Relaxed crystal structures

Ni5GeTe2 (I4/mmm), relaxed in r2SCAN+rVV10:
{"group": "I4/mmm", "cell": {"a": 3.64, "c": 19.216}, "sites": [["Ge", "2a", 0, 0, 0], ["Ni", "2b", 0, 0, 0.5], ["Ni", "8g", 0, 0.5, 0.0868], ["Te", "4e", 0, 0, 0.325]]}

Pd5GeTe2 (I4/mmm), relaxed in r2SCAN+rVV10:
{"group": "I4/mmm", "cell": {"a": 3.951, "c": 19.471}, "sites": [["Ge", "2a", 0, 0, 0], ["Pd", "2b", 0, 0, 0.5], ["Pd", "8g", 0, 0.5, 0.0971], ["Te", "4e", 0, 0, 0.3125]]}

Pd5AgTe2 (I4/mmm), relaxed in r2SCAN+rVV10:
{"group": "I4/mmm", "cell": {"a": 3.99, "c": 19.48}, "sites": [["Ag", "2a", 0, 0, 0], ["Pd", "2b", 0, 0, 0.5], ["Pd", "8g", 0, 0.5, 0.1015], ["Te", "4e", 0, 0, 0.3121]]}

Ag8Ge (Cmcm), relaxed in r2SCAN+rVV10:
{"group": "Cmcm", "cell": {"a": 8.643, "b": 4.992, "c": 14.128}, "sites": [["Ge", "4c", 0, 0.33, 0.25], ["Ag", "8g", 0.3325, 0.3345, 0.25], ["Ag", "8f", 0, 0.665, 0.0838], ["Ag", "16h", 0.3341, 0.6675, 0.0823]]}

Ni3Ag2Ge (P-3), relaxed in r2SCAN+rVV10:
{"group": "P-3", "cell": {"a": 4.935, "c": 11.279}, "sites": [["Ge", "1a", 0, 0, 0], ["Ni", "3e", 0.5, 0, 0], ["Ge", "2d", "1/3", "2/3", 0.1824], ["Ni", "6g", 0.8167, 0.1502, 0.1806], ["Ag", "6g", 0.333, 0, 0.3951]]}

Ni3Ag2Ge (P-1), no spin, relaxed in r2SCAN+rVV10:
{"group": "P-1", "cell": {"a": 4.94, "b": 4.936, "c": 11.403, "alpha": 93.66, "beta": 80.61, "gamma": 119.98}, "sites": [["Ge", "1a", 0, 0, 0], ["Ni", "1d", 0.5, 0, 0], ["Ni", "1c", 0, 0.5, 0], ["Ni", "1e", 0.5, 0.5, 0], ["Ge", "2i", 0.2625, 0.6565, 0.1743], ["Ni", "2i", 0.7617, 0.1584, 0.184], ["Ni", "2i", 0.7629, 0.661, 0.1834], ["Ni", "2i", 0.2669, 0.1607, 0.1839], ["Ag", "2i", 0.2114, 0.678, 0.4017], ["Ag", "2i", 0.8749, 0.003, 0.3895], ["Ag", "2i", 0.54, 0.3391, 0.3908]]}

Ni3Ag2Ge (P-1), relaxed in r2SCAN:
{"group": "P-1", "cell": {"a": 4.961, "b": 4.957, "c": 11.464, "alpha": 93.74, "beta": 80.79, "gamma": 119.98}, "sites": [["Ge", "1a", 0, 0, 0], ["Ni", "1d", 0.5, 0, 0], ["Ni", "1c", 0, 0.5, 0], ["Ni", "1e", 0.5, 0.5, 0], ["Ge", "2i", 0.2648, 0.6582, 0.1737], ["Ni", "2i", 0.7638, 0.1599, 0.1831], ["Ni", "2i", 0.7647, 0.6619, 0.1826], ["Ni", "2i", 0.2683, 0.1618, 0.1831], ["Ag", "2i", 0.2107, 0.6778, 0.402], ["Ag", "2i", 0.8751, 0.0031, 0.3886], ["Ag", "2i", 0.54, 0.3389, 0.3901]]}

Ni3Ag4Ge (P-3), no spin, relaxed in r2SCAN+rVV10:
{"group": "P-3", "cell": {"a": 4.947, "c": 15.994}, "sites": [["Ge", "1a", 0, 0, 0], ["Ni", "3e", 0.5, 0, 0], ["Ge", "2d", "1/3", "2/3", 0.1224], ["Ni", "6g", 0.8331, 0.1675, 0.1292], ["Ag", "2c", 0, 0, 0.2735], ["Ag", "2d", "2/3", "1/3", 0.275], ["Ag", "2d", "1/3", "2/3", 0.2823], ["Ag", "6g", 0.333, 0.002, 0.4257]]}

Ni3AgGe (P-3), relaxed in r2SCAN+rVV10:
{"group": "P-3", "cell": {"a": 4.966, "c": 34.298}, "sites": [["Ge", "2d", "1/3", "2/3", 0.0298], ["Ni", "6g", 0.8332, 0.1667, 0.0297], ["Ge", "2c", 0, 0, 0.0889], ["Ni", "6g", 0.5002, 0.0004, 0.0891], ["Ge", "2d", "2/3", "1/3", 0.1489], ["Ni", "6g", 0.1664, 0.8335, 0.1484], ["Ge", "2d", "1/3", "2/3", 0.2074], ["Ni", "6g", 0.834, 0.1661, 0.208], ["Ge", "2c", 0, 0, 0.2686], ["Ni", "6g", 0.4988, -0.0027, 0.267], ["Ge", "2d", "2/3", "1/3", 0.3236], ["Ni", "6g", 0.168, 0.8326, 0.3276], ["Ag", "2c", 0, 0, 0.3946], ["Ag", "2d", "1/3", "2/3", 0.3957], ["Ag", "2d", "2/3", "1/3", 0.3982], ["Ag", "6g", 0.3314, -0.0011, 0.4654]]}

Pt17Ag8Ge3 (R32), relaxed in r2SCAN+rVV10:
{"group": "R32", "cell": {"a": 5.526, "c": 49.428}, "sites": [["Ge", "3a", 0, 0, 0], ["Pt", "9d", 0.5578, 0, 0], ["Ge", "6c", 0, 0, 0.2822], ["Pt", "18f", 0.1115, 0.3332, 0.0453], ["Pt", "6c", 0, 0, 0.4273], ["Pt", "18f", 0.8384, 0.6693, 0.0941], ["Ag", "6c", 0, 0, 0.143], ["Ag", "18f", 0.4989, -0.0005, 0.1421]]}

Pt3Ge (R-3c), no spin, relaxed in r2SCAN+rVV10:
{"group": "R-3c", "cell": {"a": 5.533, "c": 13.677}, "sites": [["Ge", "6a", 0, 0, 0.25], ["Pt", "18e", 0.5572, 0, 0.25]]}

Pt4AgGe (P-1), relaxed in r2SCAN+rVV10:
{"group": "P-1", "cell": {"a": 5.552, "b": 5.528, "c": 27.942, "alpha": 90.36, "beta": 89.3, "gamma": 120.41}, "sites": [["Ge", "2i", 0.3033, 0.6517, 0.0383], ["Pt", "2i", 0.2946, 0.2008, 0.05], ["Pt", "2i", 0.7434, 0.0978, 0.0345], ["Pt", "2i", 0.8406, 0.653, 0.0389], ["Ge", "2i", 0.023, -0.0041, 0.1263], ["Pt", "2i", 0.0313, 0.4453, 0.1133], ["Pt", "2i", 0.586, 0.5454, 0.1297], ["Pt", "2i", 0.4847, -0.0073, 0.124], ["Ge", "2i", 0.6255, 0.3088, 0.2086], ["Pt", "2i", 0.6125, 0.8582, 0.2124], ["Pt", "2i", 0.0709, 0.7444, 0.1977], ["Pt", "2i", 0.1702, 0.3004, 0.2011], ["Ge", "2i", 0.3486, 0.6502, 0.2977], ["Pt", "2i", 0.3271, 0.08, 0.2812], ["Pt", "2i", 0.9045, 0.2077, 0.2879], ["Pt", "2i", 0.7856, 0.6364, 0.2843], ["Pt", "2i", 0.0102, -0.0068, 0.3714], ["Pt", "2i", 0.0055, 0.4973, 0.3728], ["Pt", "2i", 0.5067, 0.4884, 0.3717], ["Pt", "2i", 0.5133, -0.0026, 0.3702], ["Ag", "2i", 0.6695, 0.3309, 0.4582], ["Ag", "2i", 0.67, 0.8311, 0.456], ["Ag", "2i", 0.1714, 0.8332, 0.4565], ["Ag", "2i", 0.1689, 0.3304, 0.4569]]}

Pt17Ag4Ge3 (P-1), relaxed in r2SCAN:
{"group": "P-1", "cell": {"a": 5.577, "b": 5.541, "c": 28.03, "alpha": 90.18, "beta": 89.11, "gamma": 120.21}, "sites": [["Ge", "2i", 0.3549, 0.6621, 0.0428], ["Pt", "2i", 0.3621, 0.1104, 0.0314], ["Pt", "2i", 0.9183, 0.2147, 0.0492], ["Pt", "2i", 0.8153, 0.6597, 0.0413], ["Ge", "2i", 0.95, 0.9769, 0.126], ["Pt", "2i", 0.9372, 0.5279, 0.1313], ["Pt", "2i", 0.3965, 0.4106, 0.115], ["Pt", "2i", 0.4938, 0.9637, 0.1194], ["Ge", "2i", 0.679, 0.3092, 0.2158], ["Pt", "2i", 0.6527, 0.7328, 0.1987], ["Pt", "2i", 0.2354, 0.8727, 0.2072], ["Pt", "2i", 0.1097, 0.2915, 0.2014], ["Pt", "2i", 0.3497, 0.6621, 0.2879], ["Pt", "2i", 0.344, 0.1642, 0.2897], ["Pt", "2i", 0.8465, 0.1605, 0.2885], ["Pt", "2i", 0.8493, 0.6647, 0.2865], ["Pt", "2i", 0.0098, 0.9993, 0.373], ["Pt", "2i", 0.0108, 0.5018, 0.3716], ["Pt", "2i", 0.511, 0.5021, 0.3713], ["Pt", "2i", 0.5097, 0.9988, 0.3722], ["Ag", "2i", 0.67, 0.3339, 0.456], ["Ag", "2i", 0.6697, 0.8338, 0.4572], ["Ag", "2i", 0.1695, 0.8321, 0.4572], ["Ag", "2i", 0.1711, 0.3343, 0.4567]]}

Ni17Ag6Ge3 (P-1), relaxed in r2SCAN:
{"group": "P-1", "cell": {"a": 4.951, "b": 4.951, "c": 15.38, "alpha": 93.1, "beta": 83.87, "gamma": 120.01}, "sites": [["Ge", "1a", 0, 0, 0], ["Ni", "1d", 0.5, 0, 0], ["Ni", "1c", 0, 0.5, 0], ["Ni", "1e", 0.5, 0.5, 0], ["Ge", "2i", 0.2889, 0.6675, 0.136], ["Ni", "2i", 0.7893, 0.1678, 0.1338], ["Ni", "2i", 0.7894, 0.6676, 0.1337], ["Ni", "2i", 0.2903, 0.1681, 0.1346], ["Ni", "2i", 0.5819, 0.3369, 0.2635], ["Ni", "2i", 0.0784, 0.3327, 0.2674], ["Ni", "2i", 0.079, 0.8365, 0.2671], ["Ni", "2i", 0.5819, 0.8372, 0.2675], ["Ag", "2i", 0.524, 0.3256, 0.4271], ["Ag", "2i", 0.8627, -0.0016, 0.4182], ["Ag", "2i", 0.1922, 0.6634, 0.4177]]}

Pt15Ag4Ge5 (P-1), relaxed in r2SCAN:
{"group": "P-1", "cell": {"a": 5.602, "b": 5.576, "c": 28.015, "alpha": 90.3, "beta": 89.29, "gamma": 120.79}, "sites": [["Ge", "2i", 0.2986, 0.6472, 0.0364], ["Pt", "2i", 0.2976, 0.2021, 0.0503], ["Pt", "2i", 0.7393, 0.0902, 0.036], ["Pt", "2i", 0.846, 0.654, 0.0382], ["Ge", "2i", 0.0377, 1.0107, 0.1274], ["Pt", "2i", 0.0404, 0.457, 0.1134], ["Pt", "2i", 0.5977, 0.5687, 0.1282], ["Pt", "2i", 0.4913, 1.0058, 0.126], ["Ge", "2i", 0.6325, 0.3053, 0.2012], ["Pt", "2i", 0.6277, 0.86, 0.2146], ["Pt", "2i", 0.075, 0.747, 0.1999], ["Pt", "2i", 0.1841, 0.3108, 0.2015], ["Ge", "2i", 0.3796, 0.6754, 0.2961], ["Pt", "2i", 0.3751, 0.1116, 0.2795], ["Pt", "2i", 0.9406, 0.234, 0.2898], ["Pt", "2i", 0.8196, 0.662, 0.2879], ["Ge", "2i", 1.0047, 0.9868, 0.3616], ["Pt", "2i", 1.0117, 0.55, 0.3731], ["Pt", "2i", 0.4524, 0.4292, 0.3695], ["Pt", "2i", 0.5631, 0.9949, 0.3699], ["Ag", "2i", 0.6689, 0.3313, 0.4555], ["Ag", "2i", 0.6677, 0.8226, 0.4566], ["Ag", "2i", 0.1768, 0.8386, 0.4587], ["Ag", "2i", 0.163, 0.3313, 0.4564]]}

Pt4AgGe (P-1), relaxed in r2SCAN:
{"group": "P-1", "cell": {"a": 5.577, "b": 5.549, "c": 28.114, "alpha": 90.41, "beta": 89.12, "gamma": 120.52}, "sites": [["Ge", "2i", 0.3007, 0.6498, 0.0373], ["Pt", "2i", 0.2947, 0.2012, 0.0501], ["Pt", "2i", 0.7407, 0.094, 0.0351], ["Pt", "2i", 0.842, 0.6529, 0.0386], ["Ge", "2i", 0.0286, 0.0026, 0.1267], ["Pt", "2i", 0.036, 0.4507, 0.113], ["Pt", "2i", 0.5914, 0.5541, 0.1293], ["Pt", "2i", 0.488, -0.0002, 0.1246], ["Ge", "2i", 0.6253, 0.3106, 0.2079], ["Pt", "2i", 0.6151, 0.8624, 0.2125], ["Pt", "2i", 0.0711, 0.7454, 0.1976], ["Pt", "2i", 0.1741, 0.3049, 0.2009], ["Ge", "2i", 0.3524, 0.6558, 0.2977], ["Pt", "2i", 0.3284, 0.0819, 0.2807], ["Pt", "2i", 0.9094, 0.2141, 0.2875], ["Pt", "2i", 0.7861, 0.6391, 0.2839], ["Pt", "2i", 0.0116, 0.0034, 0.372], ["Pt", "2i", 0.0068, 0.5075, 0.372], ["Pt", "2i", 0.5096, 0.4999, 0.3716], ["Pt", "2i", 0.5149, 0.0074, 0.3698], ["Ag", "2i", 0.337, 0.6685, 0.4568], ["Ag", "2i", 0.3367, 0.1662, 0.4568], ["Ag", "2i", 0.837, 0.1682, 0.4564], ["Ag", "2i", 0.8364, 0.6686, 0.4575]]}

Pt23Ag8Ge5 (C2), relaxed in r2SCAN+rVV10:
{"group": "C2", "cell": {"a": 9.542, "b": 5.555, "c": 21.039, "beta": 90.36}, "sites": [["Pt", "2a", 0, 0, 0], ["Pt", "4c", 0.0001, 0.0387, 0.3276], ["Pt", "4c", 0.002, 0.5385, 0.3293], ["Pt", "4c", 0.0414, 0.8011, 0.7903], ["Pt", "4c", 0.0667, 0.1876, 0.1193], ["Pt", "4c", 0.1052, 0.3153, 0.7806], ["Pt", "4c", 0.1208, 0.7062, 0.0973], ["Pt", "4c", 0.1526, 0.5233, 0.8962], ["Pt", "4c", 0.18, 0.4841, 0.2131], ["Pt", "4c", 0.2266, 0.3219, 0.013], ["Pt", "4c", 0.2457, 0.7869, 0.6704], ["Pt", "4c", 0.2499, 0.2811, 0.6685], ["Ag", "4c", 0.083, 0.7865, 0.4423], ["Ag", "4c", 0.0837, 0.2862, 0.4416], ["Ag", "4c", 0.1658, 0.036, 0.5554], ["Ag", "4c", 0.1657, 0.5355, 0.5572], ["Ge", "2a", 0, 0.5339, 0], ["Ge", "4c", 0.1601, 0.9813, 0.8854], ["Ge", "4c", 0.1745, 0.0402, 0.2314]]}
